Relaxed surfaces of BiSc4Te3 (I4/mmm)

Miller indices refer to the conventional cell with roughly a = 5.8 Å, c = 11.6 Å. A slab's termination, or an adsorbate's site, needn't be the most stable one. Unless it was free, the lattice is the bulk crystal's, which may come from another functional.

A (001) slab (3 Bi, 12 Sc and 9 Te atoms), relaxed in PBEsol with the first 8 atoms held:
24
Lattice="5.8377 0 0 0 5.8377 0 0 0 29.5127" pbc="T T F"
Te 0 0 13.286
Sc 2.919 0 13.286
Sc 0 2.919 13.286
Bi 2.919 2.919 13.286
Sc 0 0 16.183
Te 2.919 0 16.205
Te 0 2.919 16.205
Sc 2.919 2.919 16.226
Bi 0 0 7.127
Te 2.919 2.919 7.273
Sc 2.919 0 7.698
Sc 0 2.919 7.698
Sc 0 0 10.218
Sc 2.919 2.919 10.232
Te 2.919 0 10.463
Te 0 2.919 10.463
Bi 0 0 19.021
Te 2.919 2.919 19.038
Sc 2.919 0 19.382
Sc 0 2.919 19.382
Sc 0 0 21.827
Sc 2.919 2.919 21.791
Te 2.919 0 22.362
Te 0 2.919 22.362

A (301) slab (12 Bi, 48 Sc and 36 Te atoms), relaxed in PBEsol with the first 36 atoms held:
96
Lattice="5.8377 0 0 0 35.5015 0 0 0 26.4164" pbc="T T F"
Sc 0 11.034 11.289
Te 2.919 11.034 11.289
Te 0 28.785 11.289
Sc 2.919 28.785 11.289
Te 0 13.912 11.769
Sc 2.919 13.891 11.765
Sc 0 31.642 11.765
Te 2.919 31.663 11.769
Sc 0 16.791 12.248
Bi 2.919 16.791 12.248
Bi 0 34.542 12.248
Sc 2.919 34.542 12.248
Sc 0 1.94 12.732
Te 2.919 1.919 12.728
Te 0 19.669 12.728
Sc 2.919 19.691 12.732
Te 0 4.797 13.208
Sc 2.919 4.797 13.208
Sc 0 22.548 13.208
Te 2.919 22.548 13.208
Sc 0 7.654 13.684
Te 2.919 7.675 13.688
Te 0 25.426 13.688
Sc 2.919 25.405 13.684
Bi 0 10.554 14.168
Sc 2.919 10.554 14.168
Sc 0 28.305 14.168
Bi 2.919 28.305 14.168
Te 2.919 13.432 14.648
Te 0 31.183 14.648
Sc 0 13.454 14.651
Sc 2.919 31.205 14.651
Te 0 16.311 15.128
Sc 2.919 16.311 15.128
Sc 0 34.062 15.128
Te 2.919 34.062 15.128
Te 0 5.922 7.348
Sc 2.919 6.263 7.75
Te 2.919 8.987 7.75
Te 0 26.479 7.851
Bi 0 11.645 8.139
Bi 2.919 29.555 8.123
Sc 0 8.707 8.225
Sc 2.919 26.785 8.265
Sc 2.919 11.696 8.632
Sc 0 29.303 8.6
Te 2.919 14.557 8.743
Te 0 32.238 8.75
Sc 0 14.373 9.076
Sc 2.919 32.26 9.117
Te 0 17.328 9.192
Te 2.919 35.11 9.152
Sc 2.919 17.328 9.541
Sc 0 35.031 9.535
Te 0 2.421 9.694
Te 2.919 20.186 9.67
Sc 2.919 2.318 10.043
Sc 0 20.146 10.038
Bi 0 23.041 10.06
Bi 2.919 5.235 10.348
Sc 0 5.297 10.288
Sc 2.919 22.949 10.5
Sc 2.919 8.189 10.682
Sc 0 25.878 10.777
Te 0 8.157 10.922
Te 2.919 25.871 10.87
Te 0 1.474 15.547
Te 2.919 19.187 15.494
Sc 2.919 1.467 15.64
Sc 0 19.156 15.734
Sc 0 4.396 15.916
Sc 2.919 22.048 16.129
Bi 0 22.11 16.068
Bi 2.919 4.304 16.356
Sc 2.919 7.199 16.379
Sc 0 25.026 16.374
Te 0 7.159 16.746
Te 2.919 24.924 16.722
Sc 0 10.017 16.875
Sc 2.919 27.815 16.882
Te 2.919 10.016 17.225
Sc 2.919 12.972 17.34
Te 0 27.736 17.264
Sc 0 30.586 17.299
Te 0 12.788 17.673
Te 2.919 30.608 17.666
Sc 0 15.649 17.785
Sc 2.919 33.543 17.817
Sc 0 0.559 18.151
Sc 2.919 18.638 18.192
Bi 2.919 15.7 18.278
Bi 0 33.292 18.294
Te 2.919 0.866 18.565
Te 0 18.358 18.666
Sc 0 21.082 18.667
Te 2.919 21.423 19.068

A (301) slab (6 Bi, 24 Sc and 18 Te atoms), relaxed in PBEsol with the first 20 atoms held:
48
Lattice="5.8377 0 0 -2.9188 17.7508 0 0 0 25.9401" pbc="T T F"
Te 0 8.155 10.809
Sc 2.919 8.177 10.813
Sc 0 11.034 11.289
Te 2.919 11.034 11.289
Te 0 13.912 11.769
Sc 2.919 13.891 11.765
Sc 0 16.791 12.248
Bi 2.919 16.791 12.248
Sc 0 1.94 12.732
Te 2.919 1.919 12.728
Te 0 4.797 13.208
Sc 2.919 4.797 13.208
Sc 0 7.654 13.684
Te 2.919 7.675 13.688
Bi 0 10.554 14.168
Sc 2.919 10.554 14.168
Te 2.919 13.432 14.648
Sc 0 13.454 14.651
Te 0 16.311 15.128
Sc 2.919 16.311 15.128
Te 0 5.881 7.328
Sc 2.919 6.214 7.731
Te 2.919 8.939 7.806
Sc 0 8.688 8.129
Bi 0 11.626 8.116
Sc 2.919 11.675 8.622
Te 2.919 14.543 8.751
Sc 0 14.345 9.076
Te 0 17.271 9.163
Sc 2.919 17.335 9.547
Te 0 2.435 9.687
Sc 2.919 2.261 10.031
Bi 2.919 5.215 10.338
Sc 0 5.283 10.293
Sc 2.919 1.442 15.636
Te 0 1.483 15.554
Sc 0 4.416 15.915
Bi 2.919 4.27 16.359
Sc 2.919 7.141 16.356
Te 0 7.19 16.731
Sc 0 10.087 16.888
Te 2.919 9.924 17.234
Sc 2.919 12.793 17.296
Te 0 12.851 17.673
Sc 0 15.773 17.813
Sc 0 0.518 18.144
Bi 2.919 15.502 18.285
Te 2.919 0.844 18.563

A (103) slab (4 Bi, 16 Sc and 12 Te atoms), relaxed in PBEsol with the first 12 atoms held:
32
Lattice="5.8377 0 0 -2.9188 10.5233 0 0 0 28.66" pbc="T T F"
Te 0 3.237 12.306
Sc 2.919 3.237 12.306
Te 0 7.284 13.116
Sc 2.919 7.296 13.134
Sc 0 0.808 13.925
Bi 2.919 0.808 13.925
Sc 0 4.843 14.717
Te 2.919 4.855 14.735
Sc 0 8.903 15.544
Te 2.919 8.903 15.544
Te 0 2.427 16.354
Sc 2.919 2.439 16.372
Bi 0 0.005 7.27
Sc 0 10.385 7.911
Te 0 7.85 8.978
Sc 2.919 8.294 9.237
Sc 0 1.321 9.937
Te 2.919 1.784 9.863
Bi 2.919 5.608 10.515
Sc 0 5.734 10.871
Sc 0 9.711 11.352
Te 2.919 9.674 11.649
Bi 0 6.484 17.017
Sc 2.919 6.505 17.439
Sc 2.919 10.459 17.766
Te 2.919 0.021 18.074
Te 2.919 3.839 18.846
Sc 0 4.304 18.771
Sc 0 7.915 19.422
Te 2.919 8.467 19.774
Sc 2.919 5.873 20.679
Te 0 5.714 21.327

A (101) slab (3 Bi, 12 Sc and 9 Te atoms), relaxed in PBEsol with the first 8 atoms held:
24
Lattice="5.8377 0 0 -2.9188 6.5256 0 0 0 29.2679" pbc="T T F"
Te 0 2.609 12.671
Sc 2.919 2.609 12.671
Sc 0 5.199 13.967
Te 2.919 5.219 13.976
Sc 0 1.303 15.282
Bi 2.919 1.303 15.282
Te 0 3.913 16.587
Sc 2.919 3.933 16.597
Te 0 5.257 7.269
Sc 2.919 5.497 7.822
Te 0 1.555 8.649
Sc 2.919 1.046 8.945
Bi 2.919 3.804 10.046
Sc 0 4.079 10.025
Sc 0 0.006 11.205
Te 0 6.524 11.495
Te 0 0.018 17.788
Sc 0 6.499 18.021
Te 2.919 2.689 19.143
Sc 0 2.495 19.244
Sc 2.919 5.413 20.313
Bi 0 4.979 20.728
Sc 2.919 1.126 21.411
Te 0 1.261 21.941
